Relaxed structures: NiSb2 with Cu on 2 of 8 Ni sites and Sn on 3 of 16 Sb sites

The cell and atoms relaxed within their starting symmetry. The learned potential PET-MAD chose the sites of any additives.

The crystal (Cu2Ni6Sb13Sn3), relaxed in r2SCAN:
{"group": "Cm", "cell": {"a": 10.356, "b": 15.58, "c": 8.223, "beta": 128.91}, "sites": [["Cu", "2a", 0.2437, 0.5, 0.0021], ["Cu", "2a", 0.2498, 0, 0.9989], ["Ni", "4b", 0.2468, 0.248, 0.9967], ["Ni", "4b", 0.2509, 0.3731, 0.4961], ["Ni", "4b", 0.2538, 0.1264, 0.5045], ["Sb", "2a", 0.1795, 0, 0.6311], ["Sb", "2a", 0.3199, 0, 0.3677], ["Sb", "2a", 0.3233, 0.5, 0.3693], ["Sb", "4b", 0.0302, 0.127, 0.852], ["Sb", "4b", 0.0385, 0.3701, 0.8584], ["Sb", "4b", 0.1818, 0.2507, 0.641], ["Sb", "4b", 0.3183, 0.2484, 0.355], ["Sb", "4b", 0.4653, 0.1296, 0.145], ["Sn", "2a", 0.1835, 0.5, 0.6406], ["Sn", "4b", 0.4646, 0.3726, 0.1465]]}
